Relaxed structures from a DFT study of H2O2 adsorbed on bare cubic TaN(100), distorted

They can include metastable forms and reference structures, such as a clean host or a free molecule. Learned potentials proposed many of the starting structures, and made any amorphous part.

A slab (2 H, 48 N, 2 O and 48 Ta atoms), relaxed in RPBE with the first 32 atoms held:
100
Lattice="12.5552 0 0 0 12.5552 0 0 0 22.2596" pbc="T T F"
N 0 0 5.059
N 3.139 0 5.059
N 6.277 0 5.059
N 9.416 0 5.059
Ta 1.569 1.569 5.059
Ta 4.708 1.569 5.059
Ta 7.846 1.569 5.059
Ta 10.986 1.569 5.059
N 0 3.139 5.059
N 3.139 3.139 5.059
N 6.277 3.139 5.059
N 9.416 3.139 5.059
Ta 1.569 4.708 5.059
Ta 4.708 4.708 5.059
Ta 7.846 4.708 5.059
Ta 10.986 4.708 5.059
N 0 6.277 5.059
N 3.139 6.277 5.059
N 6.277 6.277 5.059
N 9.416 6.277 5.059
Ta 1.569 7.846 5.059
Ta 4.708 7.846 5.059
Ta 7.846 7.846 5.059
Ta 10.986 7.846 5.059
N 0 9.416 5.059
N 3.139 9.416 5.059
N 6.277 9.416 5.059
N 9.416 9.416 5.059
Ta 1.569 10.986 5.059
Ta 4.708 10.986 5.059
Ta 7.846 10.986 5.059
Ta 10.986 10.986 5.059
N 4.662 1.384 7.193
N 10.974 1.396 7.221
N 7.871 1.727 7.228
N 1.616 1.754 7.184
Ta 9.556 3.139 7.203
N 1.618 4.52 7.186
N 7.871 4.55 7.227
N 4.662 4.89 7.192
N 10.974 4.882 7.224
Ta 2.937 6.284 7.236
Ta 9.292 6.304 7.221
N 4.665 7.668 7.195
N 10.997 7.703 7.209
N 1.565 8.045 7.188
N 7.836 8.016 7.212
Ta 3.322 9.415 7.234
Ta 9.559 9.415 7.2
N 1.567 10.786 7.193
N 7.835 10.813 7.209
N 10.994 11.127 7.207
N 4.665 11.163 7.196
Ta 2.936 12.545 7.237
Ta 9.291 12.527 7.212
Ta 6.359 0 7.293
Ta 3.348 3.136 7.257
Ta 6.15 3.138 7.274
Ta 12.467 3.138 7.285
Ta 0.14 6.285 7.276
Ta 6.36 6.276 7.294
Ta 6.126 9.415 7.272
Ta 0.136 12.539 7.282
Ta 12.389 9.418 7.412
Ta 4.811 1.494 9.331
Ta 7.714 1.459 9.341
Ta 1.469 1.65 9.316
Ta 11.117 1.691 9.338
Ta 1.472 4.614 9.317
Ta 11.124 4.578 9.34
Ta 4.813 4.783 9.33
Ta 7.716 4.82 9.344
Ta 7.699 7.744 9.33
Ta 1.488 7.836 9.308
Ta 4.806 7.769 9.325
Ta 1.489 10.991 9.313
Ta 4.811 11.06 9.327
Ta 7.71 11.091 9.327
N 9.334 9.413 9.405
N 3.097 0.007 9.525
N 9.385 0.008 9.461
N 3.182 3.135 9.512
N 9.435 3.139 9.475
N 3.096 6.265 9.524
N 9.384 6.274 9.487
N 3.181 9.415 9.475
N 12.531 0.014 9.615
N 12.543 6.249 9.602
Ta 11.028 7.942 9.551
Ta 11.031 10.893 9.612
N 6.3 3.139 9.664
N 6.271 9.416 9.66
N 0.12 9.412 9.769
N 6.245 0.003 10.005
N 0.038 3.134 10.013
N 6.244 6.274 10.01
O 10.959 7.983 11.549
O 10.855 10.866 11.542
H 10.352 7.353 11.965
H 10.936 9.978 11.951

A slab (48 N and 48 Ta atoms), relaxed in rev-vdW-DF2 with the first 32 atoms held:
96
Lattice="12.4534 0 0 0 12.4534 0 0 0 22.0792" pbc="T T F"
N 0 0 5.018
N 3.113 0 5.018
N 6.226 0 5.018
N 9.339 0 5.018
Ta 1.557 1.557 5.018
Ta 4.67 1.557 5.018
Ta 7.783 1.557 5.018
Ta 10.897 1.557 5.018
N 0 3.113 5.018
N 3.113 3.113 5.018
N 6.226 3.113 5.018
N 9.339 3.113 5.018
Ta 1.557 4.67 5.018
Ta 4.67 4.67 5.018
Ta 7.783 4.67 5.018
Ta 10.897 4.67 5.018
N 0 6.226 5.018
N 3.113 6.226 5.018
N 6.226 6.226 5.018
N 9.339 6.226 5.018
Ta 1.557 7.783 5.018
Ta 4.67 7.783 5.018
Ta 7.783 7.783 5.018
Ta 10.897 7.783 5.018
N 0 9.339 5.018
N 3.113 9.339 5.018
N 6.226 9.339 5.018
N 9.339 9.339 5.018
Ta 1.557 10.897 5.018
Ta 4.67 10.897 5.018
Ta 7.783 10.897 5.018
Ta 10.897 10.897 5.018
Ta 2.957 0 7.164
Ta 9.17 -0.001 7.171
N 4.657 1.383 7.159
N 10.877 1.378 7.152
N 1.569 1.73 7.162
N 7.802 1.736 7.156
Ta 3.269 3.113 7.166
Ta 9.514 3.113 7.172
Ta 12.329 3.113 7.246
N 1.57 4.495 7.162
N 7.802 4.491 7.156
N 4.656 4.843 7.158
N 10.877 4.848 7.152
Ta 2.957 6.227 7.164
Ta 9.171 6.227 7.171
N 4.657 7.61 7.158
N 10.878 7.605 7.152
N 1.569 7.958 7.162
N 7.802 7.963 7.155
Ta 3.269 9.34 7.166
Ta 9.514 9.34 7.172
Ta 12.329 9.34 7.246
N 1.569 10.723 7.162
N 7.802 10.717 7.156
N 4.656 11.07 7.159
N 10.877 11.074 7.152
Ta 0.109 -0.001 7.258
Ta 6.347 0 7.252
Ta 6.114 3.113 7.257
Ta 0.109 6.227 7.258
Ta 6.347 6.227 7.251
Ta 6.114 9.34 7.257
Ta 1.466 1.491 9.272
Ta 7.699 1.522 9.268
Ta 4.755 1.603 9.267
Ta 10.978 1.562 9.264
Ta 4.754 4.621 9.266
Ta 1.464 4.737 9.272
Ta 7.698 4.703 9.268
Ta 10.978 4.665 9.264
Ta 1.465 7.717 9.272
Ta 7.698 7.749 9.267
Ta 4.755 7.831 9.266
Ta 10.977 7.789 9.263
Ta 4.755 10.849 9.267
Ta 7.699 10.929 9.268
Ta 10.979 10.893 9.264
Ta 1.465 10.964 9.272
N 3.109 0 9.426
N 9.322 -0.001 9.441
N 3.119 3.113 9.415
N 9.358 3.114 9.417
N 3.108 6.227 9.425
N 9.322 6.226 9.441
N 3.119 9.34 9.414
N 9.358 9.341 9.417
N 0.033 3.113 9.642
N 0.033 9.34 9.641
N 6.186 -0.001 9.68
N 12.413 0.001 9.744
N 6.27 3.112 9.697
N 6.185 6.226 9.679
N 12.411 6.227 9.742
N 6.27 9.339 9.698

A slab (48 N and 48 Ta atoms), relaxed in vdW-DF2 with the first 32 atoms held:
96
Lattice="12.7711 0 0 0 12.7711 0 0 0 22.6424" pbc="T T F"
N 0 0 5.146
N 3.193 0 5.146
N 6.385 0 5.146
N 9.578 0 5.146
Ta 1.596 1.596 5.146
Ta 4.789 1.596 5.146
Ta 7.981 1.596 5.146
Ta 11.175 1.596 5.146
N 0 3.193 5.146
N 3.193 3.193 5.146
N 6.385 3.193 5.146
N 9.578 3.193 5.146
Ta 1.596 4.789 5.146
Ta 4.789 4.789 5.146
Ta 7.981 4.789 5.146
Ta 11.175 4.789 5.146
N 0 6.385 5.146
N 3.193 6.385 5.146
N 6.385 6.385 5.146
N 9.578 6.385 5.146
Ta 1.596 7.981 5.146
Ta 4.789 7.981 5.146
Ta 7.981 7.981 5.146
Ta 11.175 7.981 5.146
N 0 9.578 5.146
N 3.193 9.578 5.146
N 6.385 9.578 5.146
N 9.578 9.578 5.146
Ta 1.596 11.175 5.146
Ta 4.789 11.175 5.146
Ta 7.981 11.175 5.146
Ta 11.175 11.175 5.146
N 7.737 7.932 7.208
N 4.758 8.038 7.187
N 11.121 1.546 7.278
N 1.681 1.565 7.279
Ta 6.446 3.01 7.317
Ta 9.375 2.986 7.34
N 7.973 4.824 7.266
N 11.135 4.852 7.253
Ta 0.221 6.281 7.339
Ta 9.639 6.602 7.328
N 11.462 7.812 7.345
N 1.676 8.123 7.312
Ta 9.623 9.468 7.343
Ta 6.201 9.747 7.337
N 8.047 11.07 7.305
N 1.747 11.307 7.316
Ta 3.451 0.04 7.37
Ta 6.346 0.062 7.36
Ta 9.294 0.179 7.415
Ta 3.588 3.156 7.389
Ta 0.075 3.261 7.402
N 1.88 4.53 7.413
Ta 3.166 6.344 7.368
Ta 12.76 9.664 7.385
Ta 3.403 9.84 7.402
N 10.878 11.35 7.37
Ta 12.735 12.616 7.375
Ta 6.07 6.16 7.461
N 4.865 1.504 8.229
N 7.743 1.621 8.289
N 4.857 11.325 8.255
N 5.136 4.295 8.453
Ta 8.483 4.931 9.353
Ta 8.256 7.952 9.397
Ta 1.22 1.657 9.506
Ta 11.216 1.814 9.454
N 9.813 3.376 9.547
Ta 1.56 4.677 9.538
Ta 11.531 4.77 9.5
Ta 11.394 8.139 9.54
Ta 1.486 8.207 9.475
Ta 7.989 10.914 9.51
Ta 1.393 11.145 9.53
Ta 11.245 11.056 9.54
N 2.987 6.404 9.607
N 6.47 9.192 9.596
N 12.55 0.016 9.724
N 6.803 6.274 9.745
N 0.121 6.47 9.707
N 3.05 9.723 9.705
N 9.473 12.722 9.712
N 2.818 0.074 9.791
N 2.926 3.032 9.831
N 9.893 6.48 9.781
N 9.677 9.557 9.865
Ta 4.857 6.972 10.002
Ta 4.2 1.561 10.103
Ta 5.053 10.458 10.091
Ta 7.537 0.821 10.162
N 12.719 3.208 10.318
Ta 5.968 4.259 10.27
N 0.009 9.664 10.269
N 6.395 11.924 10.628
N 5.979 2.269 10.848
